Relaxed structures from a DFT study of an adlayer of atomic Al on Al-terminated RuAl(100)

They can include metastable forms and reference structures, such as a clean host or a free molecule. Learned potentials proposed many of the starting structures, and made any amorphous part.

A slab (Al58Ru36), relaxed in rev-vdW-DF2 with the first 48 atoms held:
94
Lattice="10.7907 0 0 -4.1503 9.9606 0 0 0 25" pbc="T T F"
Al 0 0 6
Al 4.15 0.83 6
Al 8.3 1.66 6
Al 1.66 2.49 6
Al 5.81 3.32 6
Al -0.83 4.15 6
Al 3.32 4.98 6
Al 7.471 5.81 6
Al 0.83 6.64 6
Al 4.98 7.471 6
Al -1.66 8.3 6
Al 2.49 9.131 6
Ru 2.075 0.415 7.496
Ru 6.225 1.245 7.496
Ru -0.415 2.075 7.496
Ru 3.735 2.905 7.496
Ru 7.886 3.735 7.496
Ru 1.245 4.565 7.496
Ru 5.395 5.395 7.496
Ru -1.245 6.225 7.496
Ru 2.905 7.056 7.496
Ru 7.055 7.886 7.496
Ru 0.415 8.716 7.496
Ru 4.565 9.546 7.496
Al 0 0 8.993
Al 4.15 0.83 8.993
Al 8.3 1.66 8.993
Al 1.66 2.49 8.993
Al 5.81 3.32 8.993
Al -0.83 4.15 8.993
Al 3.32 4.98 8.993
Al 7.471 5.81 8.993
Al 0.83 6.64 8.993
Al 4.98 7.471 8.993
Al -1.66 8.3 8.993
Al 2.49 9.131 8.993
Ru 2.075 0.415 10.489
Ru 6.225 1.245 10.489
Ru -0.415 2.075 10.489
Ru 3.735 2.905 10.489
Ru 7.886 3.735 10.489
Ru 1.245 4.565 10.489
Ru 5.395 5.395 10.489
Ru -1.245 6.225 10.489
Ru 2.905 7.056 10.489
Ru 7.055 7.886 10.489
Ru 0.415 8.716 10.489
Ru 4.565 9.546 10.489
Al 4.142 0.825 11.977
Al 8.308 1.658 11.969
Al 1.667 2.49 11.982
Al 5.812 3.328 11.974
Al -0.83 4.15 11.972
Al 3.319 4.973 11.974
Al 7.463 5.81 11.982
Al 0.823 6.643 11.969
Al 4.988 7.475 11.977
Al -1.664 8.306 11.984
Al 2.49 9.131 11.967
Al -4.146 9.955 11.984
Ru 2.065 0.444 13.549
Ru 6.223 1.246 13.496
Ru -0.416 2.082 13.53
Ru 3.76 2.915 13.534
Ru 7.911 3.732 13.48
Ru 1.219 4.568 13.48
Ru 5.37 5.385 13.534
Ru -1.244 6.218 13.53
Ru 2.908 7.054 13.496
Ru 7.066 7.857 13.548
Ru 0.411 8.687 13.525
Ru 4.569 9.574 13.525
Al 4.157 0.81 14.801
Al 4.974 7.49 14.802
Al -1.662 8.318 14.837
Al 2.49 9.131 14.787
Al 6.643 9.943 14.837
Al 8.278 1.714 14.865
Al 1.662 2.573 14.862
Al 5.895 3.324 14.852
Al 3.236 4.976 14.852
Al 7.469 5.728 14.862
Al 0.852 6.586 14.865
Al -0.83 4.15 14.953
Al 2.087 0.538 16.701
Al 6.149 1.123 16.718
Al -0.386 1.987 16.71
Al 3.896 2.865 16.657
Al 5.234 5.436 16.657
Al -1.274 6.314 16.71
Al 2.982 7.178 16.718
Al 7.043 7.762 16.701
Al 0.434 8.65 16.671
Al 4.546 9.611 16.671

A slab (Al60Ru36), relaxed in rev-vdW-DF2 with the first 48 atoms held:
96
Lattice="10.7907 0 0 -4.1503 9.9606 0 0 0 25" pbc="T T F"
Al 0 0 6
Al 4.15 0.83 6
Al 8.3 1.66 6
Al 1.66 2.49 6
Al 5.81 3.32 6
Al -0.83 4.15 6
Al 3.32 4.98 6
Al 7.471 5.81 6
Al 0.83 6.64 6
Al 4.98 7.471 6
Al -1.66 8.3 6
Al 2.49 9.131 6
Ru 2.075 0.415 7.496
Ru 6.225 1.245 7.496
Ru -0.415 2.075 7.496
Ru 3.735 2.905 7.496
Ru 7.886 3.735 7.496
Ru 1.245 4.565 7.496
Ru 5.395 5.395 7.496
Ru -1.245 6.225 7.496
Ru 2.905 7.056 7.496
Ru 7.055 7.886 7.496
Ru 0.415 8.716 7.496
Ru 4.565 9.546 7.496
Al 0 0 8.993
Al 4.15 0.83 8.993
Al 8.3 1.66 8.993
Al 1.66 2.49 8.993
Al 5.81 3.32 8.993
Al -0.83 4.15 8.993
Al 3.32 4.98 8.993
Al 7.471 5.81 8.993
Al 0.83 6.64 8.993
Al 4.98 7.471 8.993
Al -1.66 8.3 8.993
Al 2.49 9.131 8.993
Ru 2.075 0.415 10.489
Ru 6.225 1.245 10.489
Ru -0.415 2.075 10.489
Ru 3.735 2.905 10.489
Ru 7.886 3.735 10.489
Ru 1.245 4.565 10.489
Ru 5.395 5.395 10.489
Ru -1.245 6.225 10.489
Ru 2.905 7.056 10.489
Ru 7.055 7.886 10.489
Ru 0.415 8.716 10.489
Ru 4.565 9.546 10.489
Al 0 0 11.972
Al 4.15 0.83 11.972
Al 8.3 1.66 11.972
Al 1.66 2.49 11.972
Al 5.81 3.32 11.972
Al -0.83 4.15 11.972
Al 3.32 4.98 11.972
Al 7.47 5.81 11.972
Al 0.83 6.64 11.972
Al 4.98 7.47 11.972
Al -1.66 8.301 11.972
Al 2.49 9.131 11.972
Ru 2.075 0.415 13.521
Ru 6.225 1.245 13.521
Ru -0.415 2.075 13.521
Ru 3.735 2.905 13.521
Ru 7.885 3.735 13.521
Ru 1.245 4.565 13.521
Ru 5.395 5.395 13.521
Ru -1.245 6.226 13.521
Ru 2.905 7.056 13.521
Ru 7.055 7.886 13.521
Ru 0.415 8.716 13.521
Ru 4.565 9.546 13.521
Al 0 0 14.823
Al 4.15 0.83 14.823
Al 8.3 1.66 14.823
Al 1.66 2.49 14.823
Al 5.81 3.32 14.823
Al -0.83 4.15 14.823
Al 3.32 4.98 14.823
Al 7.47 5.81 14.823
Al 0.83 6.64 14.823
Al 4.98 7.471 14.823
Al -1.66 8.301 14.823
Al 2.49 9.131 14.823
Al 2.075 0.415 16.754
Al 6.225 1.245 16.754
Al -0.415 2.075 16.754
Al 3.735 2.905 16.755
Al 7.885 3.735 16.754
Al 1.245 4.565 16.754
Al 5.395 5.395 16.754
Al -1.245 6.226 16.754
Al 2.905 7.056 16.754
Al 7.055 7.886 16.755
Al 0.415 8.716 16.754
Al 4.565 9.546 16.754

A slab (Al60Ru36), relaxed in rev-vdW-DF2 with the first 48 atoms held:
96
Lattice="10.7907 0 0 -4.1503 9.9606 0 0 0 25" pbc="T T F"
Al 0 0 6
Al 4.15 0.83 6
Al 8.3 1.66 6
Al 1.66 2.49 6
Al 5.81 3.32 6
Al -0.83 4.15 6
Al 3.32 4.98 6
Al 7.471 5.81 6
Al 0.83 6.64 6
Al 4.98 7.471 6
Al -1.66 8.3 6
Al 2.49 9.131 6
Ru 2.075 0.415 7.496
Ru 6.225 1.245 7.496
Ru -0.415 2.075 7.496
Ru 3.735 2.905 7.496
Ru 7.886 3.735 7.496
Ru 1.245 4.565 7.496
Ru 5.395 5.395 7.496
Ru -1.245 6.225 7.496
Ru 2.905 7.056 7.496
Ru 7.055 7.886 7.496
Ru 0.415 8.716 7.496
Ru 4.565 9.546 7.496
Al 0 0 8.993
Al 4.15 0.83 8.993
Al 8.3 1.66 8.993
Al 1.66 2.49 8.993
Al 5.81 3.32 8.993
Al -0.83 4.15 8.993
Al 3.32 4.98 8.993
Al 7.471 5.81 8.993
Al 0.83 6.64 8.993
Al 4.98 7.471 8.993
Al -1.66 8.3 8.993
Al 2.49 9.131 8.993
Ru 2.075 0.415 10.489
Ru 6.225 1.245 10.489
Ru -0.415 2.075 10.489
Ru 3.735 2.905 10.489
Ru 7.886 3.735 10.489
Ru 1.245 4.565 10.489
Ru 5.395 5.395 10.489
Ru -1.245 6.225 10.489
Ru 2.905 7.056 10.489
Ru 7.055 7.886 10.489
Ru 0.415 8.716 10.489
Ru 4.565 9.546 10.489
Al 4.158 0.84 11.982
Al 8.29 1.656 11.967
Al 1.672 2.494 11.968
Al 5.803 3.308 11.978
Al -0.832 4.164 11.97
Al 3.325 4.964 11.966
Al 7.481 5.825 11.984
Al 0.81 6.642 11.971
Al 5 7.474 11.97
Al -1.671 8.288 11.991
Al 2.484 9.146 11.97
Al 6.644 9.944 11.973
Ru 2.902 7.056 13.43
Ru 2.086 0.407 13.504
Ru -0.412 2.069 13.478
Ru 7.88 3.737 13.5
Ru 1.24 4.575 13.516
Ru 5.396 5.397 13.511
Ru 0.406 8.714 13.521
Ru 4.57 9.543 13.518
Ru 6.231 1.216 13.559
Ru 3.731 2.928 13.556
Ru -1.223 6.239 13.564
Ru 7.037 7.878 13.57
Al 0.02 0.019 14.827
Al 4.141 0.839 14.832
Al 8.324 1.673 14.804
Al 1.637 2.484 14.794
Al 5.824 3.312 14.817
Al -0.838 4.125 14.8
Al 3.305 5.058 14.84
Al 7.491 5.8 14.838
Al 4.897 7.449 14.847
Al 2.506 9.05 14.849
Al 0.903 6.67 14.873
Al -1.685 8.311 14.927
Al 6.284 1.155 16.678
Al -0.421 2.081 16.734
Al 3.693 3.012 16.659
Al 7.88 3.724 16.744
Al 1.22 4.526 16.676
Al 5.475 5.342 16.67
Al -1.08 6.156 16.744
Al 6.832 7.864 16.744
Al 0.397 8.803 16.736
Al 4.606 9.613 16.679
Al 2.118 0.554 16.795
Al -1.769 8.277 18.241

A slab (Al60Ru36), relaxed in rev-vdW-DF2 with the first 48 atoms held:
96
Lattice="10.7907 0 0 -4.1503 9.9606 0 0 0 25" pbc="T T F"
Al 0 0 6
Al 4.15 0.83 6
Al 8.3 1.66 6
Al 1.66 2.49 6
Al 5.81 3.32 6
Al -0.83 4.15 6
Al 3.32 4.98 6
Al 7.471 5.81 6
Al 0.83 6.64 6
Al 4.98 7.471 6
Al -1.66 8.3 6
Al 2.49 9.131 6
Ru 2.075 0.415 7.496
Ru 6.225 1.245 7.496
Ru -0.415 2.075 7.496
Ru 3.735 2.905 7.496
Ru 7.886 3.735 7.496
Ru 1.245 4.565 7.496
Ru 5.395 5.395 7.496
Ru -1.245 6.225 7.496
Ru 2.905 7.056 7.496
Ru 7.055 7.886 7.496
Ru 0.415 8.716 7.496
Ru 4.565 9.546 7.496
Al 0 0 8.993
Al 4.15 0.83 8.993
Al 8.3 1.66 8.993
Al 1.66 2.49 8.993
Al 5.81 3.32 8.993
Al -0.83 4.15 8.993
Al 3.32 4.98 8.993
Al 7.471 5.81 8.993
Al 0.83 6.64 8.993
Al 4.98 7.471 8.993
Al -1.66 8.3 8.993
Al 2.49 9.131 8.993
Ru 2.075 0.415 10.489
Ru 6.225 1.245 10.489
Ru -0.415 2.075 10.489
Ru 3.735 2.905 10.489
Ru 7.886 3.735 10.489
Ru 1.245 4.565 10.489
Ru 5.395 5.395 10.489
Ru -1.245 6.225 10.489
Ru 2.905 7.056 10.489
Ru 7.055 7.886 10.489
Ru 0.415 8.716 10.489
Ru 4.565 9.546 10.489
Al 10.777 0.005 11.977
Al 4.146 0.833 11.963
Al 8.311 1.657 11.982
Al 1.641 2.503 11.989
Al 5.816 3.323 11.961
Al -0.8 4.13 11.999
Al 3.31 4.991 11.977
Al 7.491 5.797 11.952
Al 0.836 6.632 11.982
Al 4.964 7.481 11.959
Al -1.66 8.294 11.961
Al 2.483 9.135 11.975
Ru 2.061 0.409 13.491
Ru 6.197 1.282 13.524
Ru 3.735 2.921 13.491
Ru 7.898 3.751 13.504
Ru 5.432 5.409 13.455
Ru -1.255 6.208 13.504
Ru 2.917 7.068 13.527
Ru 7.057 7.846 13.455
Ru 0.37 8.728 13.524
Ru 4.558 9.53 13.527
Ru -0.41 2.038 13.599
Ru 1.281 4.575 13.599
Al 4.119 0.851 14.814
Al 8.253 1.67 14.795
Al 5.812 3.395 14.838
Al 3.454 5.011 14.847
Al 0.802 6.681 14.795
Al -1.728 8.27 14.837
Al 2.449 9.158 14.779
Al 6.663 9.825 14.847
Al 1.685 2.474 14.87
Al -0.816 4.141 14.874
Al 7.452 5.823 14.928
Al 5.04 7.431 14.855
Al -0.492 1.808 16.601
Al 1.462 4.739 16.601
Al 2.904 7.131 16.59
Al 4.495 9.518 16.59
Al 2.124 0.37 16.726
Al 6.199 1.291 16.689
Al 3.796 2.877 16.726
Al 0.362 8.722 16.688
Al 7.884 3.766 16.757
Al -1.275 6.215 16.758
Al 1.598 2.531 18.217
Al -0.652 4.032 18.195

A slab (Al60Ru36), relaxed in rev-vdW-DF2 with the first 48 atoms held:
96
Lattice="10.7907 0 0 -4.1503 9.9606 0 0 0 25" pbc="T T F"
Al 0 0 6
Al 4.15 0.83 6
Al 8.3 1.66 6
Al 1.66 2.49 6
Al 5.81 3.32 6
Al -0.83 4.15 6
Al 3.32 4.98 6
Al 7.471 5.81 6
Al 0.83 6.64 6
Al 4.98 7.471 6
Al -1.66 8.3 6
Al 2.49 9.131 6
Ru 2.075 0.415 7.496
Ru 6.225 1.245 7.496
Ru -0.415 2.075 7.496
Ru 3.735 2.905 7.496
Ru 7.886 3.735 7.496
Ru 1.245 4.565 7.496
Ru 5.395 5.395 7.496
Ru -1.245 6.225 7.496
Ru 2.905 7.056 7.496
Ru 7.055 7.886 7.496
Ru 0.415 8.716 7.496
Ru 4.565 9.546 7.496
Al 0 0 8.993
Al 4.15 0.83 8.993
Al 8.3 1.66 8.993
Al 1.66 2.49 8.993
Al 5.81 3.32 8.993
Al -0.83 4.15 8.993
Al 3.32 4.98 8.993
Al 7.471 5.81 8.993
Al 0.83 6.64 8.993
Al 4.98 7.471 8.993
Al -1.66 8.3 8.993
Al 2.49 9.131 8.993
Ru 2.075 0.415 10.489
Ru 6.225 1.245 10.489
Ru -0.415 2.075 10.489
Ru 3.735 2.905 10.489
Ru 7.886 3.735 10.489
Ru 1.245 4.565 10.489
Ru 5.395 5.395 10.489
Ru -1.245 6.225 10.489
Ru 2.905 7.056 10.489
Ru 7.055 7.886 10.489
Ru 0.415 8.716 10.489
Ru 4.565 9.546 10.489
Al 4.138 0.818 11.99
Al 8.29 1.679 11.961
Al 1.679 2.466 11.973
Al 5.817 3.336 11.99
Al -0.853 4.143 11.951
Al 3.35 4.972 11.973
Al 7.448 5.81 12
Al 0.828 6.664 11.951
Al 4.996 7.445 11.971
Al -1.668 8.321 12
Al 2.468 9.133 11.961
Al -4.12 9.956 11.971
Ru 1.235 4.572 13.414
Ru -1.234 6.218 13.45
Ru 4.571 9.542 13.435
Ru 6.215 1.252 13.514
Ru -0.412 2.102 13.486
Ru 3.738 2.903 13.53
Ru 2.881 7.042 13.486
Ru 2.077 0.416 13.599
Ru 7.906 3.743 13.572
Ru 5.395 5.393 13.598
Ru 7.059 7.883 13.587
Ru 0.416 8.694 13.571
Al 10.744 0.058 14.779
Al 8.31 1.614 14.774
Al 1.645 2.579 14.834
Al -0.768 4.207 14.849
Al 3.233 4.96 14.834
Al 0.801 6.562 14.849
Al 4.908 7.491 14.779
Al 2.537 9.14 14.774
Al 4.16 0.817 14.86
Al 5.826 3.317 14.86
Al 7.557 5.812 14.935
Al -1.628 8.22 14.933
Al 6.867 8.011 16.54
Al -0.421 2.092 16.623
Al 2.886 7.055 16.623
Al 6.211 1.255 16.706
Al 3.793 2.867 16.681
Al 8.035 3.535 16.72
Al 0.658 8.656 16.72
Al 4.542 9.561 16.718
Al 1.962 0.584 16.77
Al 5.193 5.435 16.774
Al -1.632 8.076 17.846
Al 7.681 5.869 17.85

A slab (Al62Ru36), relaxed in rev-vdW-DF2 with the first 48 atoms held:
98
Lattice="10.7907 0 0 -4.1503 9.9606 0 0 0 25" pbc="T T F"
Al 0 0 6
Al 4.15 0.83 6
Al 8.3 1.66 6
Al 1.66 2.49 6
Al 5.81 3.32 6
Al -0.83 4.15 6
Al 3.32 4.98 6
Al 7.471 5.81 6
Al 0.83 6.64 6
Al 4.98 7.471 6
Al -1.66 8.3 6
Al 2.49 9.131 6
Ru 2.075 0.415 7.496
Ru 6.225 1.245 7.496
Ru -0.415 2.075 7.496
Ru 3.735 2.905 7.496
Ru 7.886 3.735 7.496
Ru 1.245 4.565 7.496
Ru 5.395 5.395 7.496
Ru -1.245 6.225 7.496
Ru 2.905 7.056 7.496
Ru 7.055 7.886 7.496
Ru 0.415 8.716 7.496
Ru 4.565 9.546 7.496
Al 0 0 8.993
Al 4.15 0.83 8.993
Al 8.3 1.66 8.993
Al 1.66 2.49 8.993
Al 5.81 3.32 8.993
Al -0.83 4.15 8.993
Al 3.32 4.98 8.993
Al 7.471 5.81 8.993
Al 0.83 6.64 8.993
Al 4.98 7.471 8.993
Al -1.66 8.3 8.993
Al 2.49 9.131 8.993
Ru 2.075 0.415 10.489
Ru 6.225 1.245 10.489
Ru -0.415 2.075 10.489
Ru 3.735 2.905 10.489
Ru 7.886 3.735 10.489
Ru 1.245 4.565 10.489
Ru 5.395 5.395 10.489
Ru -1.245 6.225 10.489
Ru 2.905 7.056 10.489
Ru 7.055 7.886 10.489
Ru 0.415 8.716 10.489
Ru 4.565 9.546 10.489
Al 4.139 0.852 11.964
Al 8.307 1.64 11.963
Al 1.67 2.506 11.991
Al 5.786 3.322 11.964
Al -0.806 4.148 11.964
Al 3.31 4.965 11.991
Al 7.463 5.83 11.963
Al 0.841 6.619 11.964
Al 4.988 7.481 11.981
Al -1.681 8.299 11.963
Al 2.511 9.132 11.963
Al 6.633 9.95 11.981
Ru 2.07 0.414 13.506
Ru 6.22 1.249 13.481
Ru -0.414 2.07 13.506
Ru 7.886 3.735 13.454
Ru 5.394 5.401 13.506
Ru -1.24 6.222 13.481
Ru 2.91 7.057 13.506
Ru 0.415 8.716 13.454
Ru 3.731 2.908 13.597
Ru 1.249 4.563 13.597
Ru 7.051 7.889 13.576
Ru 4.57 9.543 13.576
Al 4.163 0.773 14.794
Al 8.276 1.689 14.798
Al 5.868 3.33 14.794
Al -0.888 4.14 14.794
Al 7.495 5.781 14.798
Al 0.817 6.697 14.794
Al -1.624 8.289 14.798
Al 2.454 9.142 14.798
Al 0.02 0.031 14.868
Al 1.631 2.447 14.9
Al 3.349 5.023 14.9
Al 4.96 7.44 14.868
Al 3.863 2.82 16.542
Al 1.117 4.651 16.542
Al 6.225 1.246 16.724
Al -1.244 6.225 16.724
Al 7.077 7.871 16.664
Al 4.543 9.561 16.664
Al 2.149 0.284 16.827
Al -0.565 2.094 16.828
Al 7.885 3.736 16.809
Al 5.545 5.378 16.827
Al 2.831 7.187 16.828
Al 0.415 8.716 16.809
Al 1.713 2.571 18.191
Al 3.267 4.9 18.191

A slab (Al62Ru36), relaxed in rev-vdW-DF2 with the first 48 atoms held:
98
Lattice="10.7907 0 0 -4.1503 9.9606 0 0 0 25" pbc="T T F"
Al 0 0 6
Al 4.15 0.83 6
Al 8.3 1.66 6
Al 1.66 2.49 6
Al 5.81 3.32 6
Al -0.83 4.15 6
Al 3.32 4.98 6
Al 7.471 5.81 6
Al 0.83 6.64 6
Al 4.98 7.471 6
Al -1.66 8.3 6
Al 2.49 9.131 6
Ru 2.075 0.415 7.496
Ru 6.225 1.245 7.496
Ru -0.415 2.075 7.496
Ru 3.735 2.905 7.496
Ru 7.886 3.735 7.496
Ru 1.245 4.565 7.496
Ru 5.395 5.395 7.496
Ru -1.245 6.225 7.496
Ru 2.905 7.056 7.496
Ru 7.055 7.886 7.496
Ru 0.415 8.716 7.496
Ru 4.565 9.546 7.496
Al 0 0 8.993
Al 4.15 0.83 8.993
Al 8.3 1.66 8.993
Al 1.66 2.49 8.993
Al 5.81 3.32 8.993
Al -0.83 4.15 8.993
Al 3.32 4.98 8.993
Al 7.471 5.81 8.993
Al 0.83 6.64 8.993
Al 4.98 7.471 8.993
Al -1.66 8.3 8.993
Al 2.49 9.131 8.993
Ru 2.075 0.415 10.489
Ru 6.225 1.245 10.489
Ru -0.415 2.075 10.489
Ru 3.735 2.905 10.489
Ru 7.886 3.735 10.489
Ru 1.245 4.565 10.489
Ru 5.395 5.395 10.489
Ru -1.245 6.225 10.489
Ru 2.905 7.056 10.489
Ru 7.055 7.886 10.489
Ru 0.415 8.716 10.489
Ru 4.565 9.546 10.489
Al 0 0 11.976
Al 4.145 0.834 11.975
Al 8.305 1.657 11.973
Al 1.66 2.49 11.977
Al 5.806 3.323 11.973
Al -0.825 4.147 11.975
Al 3.32 4.98 11.976
Al 7.465 5.814 11.975
Al 0.834 6.637 11.973
Al 4.981 7.471 11.977
Al -1.665 8.303 11.973
Al 2.496 9.127 11.975
Ru 2.065 0.414 13.52
Ru 6.229 1.25 13.512
Ru -0.413 2.066 13.52
Ru 3.733 2.914 13.52
Ru 7.881 3.73 13.513
Ru 1.255 4.566 13.519
Ru 5.385 5.395 13.52
Ru -1.242 6.23 13.513
Ru 2.908 7.047 13.519
Ru 7.053 7.895 13.519
Ru 0.411 8.71 13.512
Ru 4.576 9.547 13.52
Al 4.153 0.827 14.805
Al 8.306 1.656 14.838
Al 1.66 2.491 14.842
Al 5.804 3.324 14.839
Al -0.833 4.152 14.805
Al 7.473 5.808 14.805
Al 0.837 6.636 14.839
Al 4.981 7.47 14.842
Al -1.666 8.305 14.839
Al 2.486 9.133 14.804
Al 0.001 0 14.912
Al 3.32 4.981 14.912
Al 6.226 1.247 16.748
Al 7.885 3.733 16.747
Al -1.243 6.228 16.747
Al 0.414 8.713 16.748
Al 4.501 9.499 16.749
Al 2.139 0.463 16.752
Al -0.398 2.152 16.754
Al 3.716 2.828 16.751
Al 1.178 4.517 16.753
Al 5.459 5.442 16.751
Al 2.924 7.135 16.755
Al 7.036 7.807 16.752
Al 10.79 0 18.319
Al 3.318 4.981 18.319

A slab (Al62Ru36), relaxed in rev-vdW-DF2 with the first 48 atoms held:
98
Lattice="10.7907 0 0 -4.1503 9.9606 0 0 0 25" pbc="T T F"
Al 0 0 6
Al 4.15 0.83 6
Al 8.3 1.66 6
Al 1.66 2.49 6
Al 5.81 3.32 6
Al -0.83 4.15 6
Al 3.32 4.98 6
Al 7.471 5.81 6
Al 0.83 6.64 6
Al 4.98 7.471 6
Al -1.66 8.3 6
Al 2.49 9.131 6
Ru 2.075 0.415 7.496
Ru 6.225 1.245 7.496
Ru -0.415 2.075 7.496
Ru 3.735 2.905 7.496
Ru 7.886 3.735 7.496
Ru 1.245 4.565 7.496
Ru 5.395 5.395 7.496
Ru -1.245 6.225 7.496
Ru 2.905 7.056 7.496
Ru 7.055 7.886 7.496
Ru 0.415 8.716 7.496
Ru 4.565 9.546 7.496
Al 0 0 8.993
Al 4.15 0.83 8.993
Al 8.3 1.66 8.993
Al 1.66 2.49 8.993
Al 5.81 3.32 8.993
Al -0.83 4.15 8.993
Al 3.32 4.98 8.993
Al 7.471 5.81 8.993
Al 0.83 6.64 8.993
Al 4.98 7.471 8.993
Al -1.66 8.3 8.993
Al 2.49 9.131 8.993
Ru 2.075 0.415 10.489
Ru 6.225 1.245 10.489
Ru -0.415 2.075 10.489
Ru 3.735 2.905 10.489
Ru 7.886 3.735 10.489
Ru 1.245 4.565 10.489
Ru 5.395 5.395 10.489
Ru -1.245 6.225 10.489
Ru 2.905 7.056 10.489
Ru 7.055 7.886 10.489
Ru 0.415 8.716 10.489
Ru 4.565 9.546 10.489
Al 4.135 0.859 11.961
Al 8.325 1.622 11.96
Al 1.676 2.509 11.999
Al 5.767 3.332 11.96
Al -0.785 4.14 11.957
Al 3.309 4.968 12.003
Al 7.442 5.848 11.961
Al 0.846 6.613 11.96
Al 4.985 7.482 12.002
Al -1.692 8.3 11.962
Al 2.523 9.128 11.96
Al 6.63 9.944 11.996
Ru 7.894 3.733 13.351
Ru 0.413 8.722 13.417
Ru 2.066 0.418 13.504
Ru 6.23 1.25 13.463
Ru -0.398 2.066 13.533
Ru -1.256 6.214 13.463
Ru 2.904 7.064 13.534
Ru 3.762 2.905 13.623
Ru 1.216 4.553 13.612
Ru 5.389 5.405 13.553
Ru 7.049 7.87 13.611
Ru 4.575 9.569 13.602
Al 4.16 0.758 14.79
Al 8.273 1.762 14.821
Al 5.962 3.316 14.798
Al -0.963 4.117 14.828
Al 7.524 5.71 14.818
Al 0.775 6.699 14.755
Al -1.609 8.298 14.781
Al 2.442 9.166 14.779
Al 0.028 0 14.907
Al 1.677 2.457 14.917
Al 3.296 5.006 14.876
Al 4.953 7.49 14.923
Al 5.485 5.332 16.545
Al 3.995 2.84 16.552
Al 0.991 4.641 16.575
Al 2.712 7.182 16.616
Al 6.208 1.221 16.669
Al -1.248 6.228 16.666
Al 7.203 7.73 16.734
Al 2.071 0.285 16.843
Al -0.418 2.022 16.756
Al 0.38 8.741 16.773
Al 4.456 9.762 16.774
Al 3.275 4.993 18.05
Al 1.822 2.606 18.209
Al 4.91 7.444 18.176

A slab (Al62Ru36), relaxed in rev-vdW-DF2 with the first 48 atoms held:
98
Lattice="10.7907 0 0 -4.1503 9.9606 0 0 0 25" pbc="T T F"
Al 0 0 6
Al 4.15 0.83 6
Al 8.3 1.66 6
Al 1.66 2.49 6
Al 5.81 3.32 6
Al -0.83 4.15 6
Al 3.32 4.98 6
Al 7.471 5.81 6
Al 0.83 6.64 6
Al 4.98 7.471 6
Al -1.66 8.3 6
Al 2.49 9.131 6
Ru 2.075 0.415 7.496
Ru 6.225 1.245 7.496
Ru -0.415 2.075 7.496
Ru 3.735 2.905 7.496
Ru 7.886 3.735 7.496
Ru 1.245 4.565 7.496
Ru 5.395 5.395 7.496
Ru -1.245 6.225 7.496
Ru 2.905 7.056 7.496
Ru 7.055 7.886 7.496
Ru 0.415 8.716 7.496
Ru 4.565 9.546 7.496
Al 0 0 8.993
Al 4.15 0.83 8.993
Al 8.3 1.66 8.993
Al 1.66 2.49 8.993
Al 5.81 3.32 8.993
Al -0.83 4.15 8.993
Al 3.32 4.98 8.993
Al 7.471 5.81 8.993
Al 0.83 6.64 8.993
Al 4.98 7.471 8.993
Al -1.66 8.3 8.993
Al 2.49 9.131 8.993
Ru 2.075 0.415 10.489
Ru 6.225 1.245 10.489
Ru -0.415 2.075 10.489
Ru 3.735 2.905 10.489
Ru 7.886 3.735 10.489
Ru 1.245 4.565 10.489
Ru 5.395 5.395 10.489
Ru -1.245 6.225 10.489
Ru 2.905 7.056 10.489
Ru 7.055 7.886 10.489
Ru 0.415 8.716 10.489
Ru 4.565 9.546 10.489
Al 4.155 0.854 11.988
Al 8.277 1.646 11.955
Al 1.694 2.497 11.961
Al 5.797 3.306 11.986
Al -0.837 4.179 11.954
Al 3.332 4.948 11.96
Al 7.479 5.834 12
Al 0.79 6.64 11.952
Al 5.021 7.467 11.97
Al -1.69 8.289 12
Al 2.484 9.163 11.956
Al -4.133 9.923 11.973
Ru -0.413 2.071 13.406
Ru 2.887 7.058 13.375
Ru 2.075 0.426 13.532
Ru 7.887 3.713 13.483
Ru 1.233 4.587 13.491
Ru 5.397 5.393 13.524
Ru 0.409 8.721 13.494
Ru 4.578 9.535 13.484
Ru 6.25 1.214 13.608
Ru 3.743 2.934 13.602
Ru -1.228 6.234 13.59
Ru 7.025 7.88 13.672
Al 4.159 0.819 14.824
Al 8.383 1.648 14.808
Al 1.599 2.521 14.77
Al -0.832 4.088 14.774
Al 3.277 5.084 14.817
Al 0.927 6.688 14.837
Al 4.807 7.436 14.839
Al 2.512 9.029 14.823
Al -0.017 0.094 14.852
Al 5.854 3.324 14.853
Al 7.496 5.724 14.872
Al -1.646 8.332 14.876
Al 6.819 7.84 16.448
Al 3.674 3.039 16.599
Al -1.036 6.16 16.577
Al 2.174 0.628 16.666
Al 6.314 1.133 16.652
Al 1.24 4.552 16.653
Al 5.373 5.367 16.707
Al 4.518 9.492 16.692
Al -0.365 2.221 16.825
Al 7.9 3.568 16.817
Al 0.389 8.793 16.816
Al 0.039 0.005 18.24
Al 7.583 5.828 18.195
Al -1.902 8.267 18.183
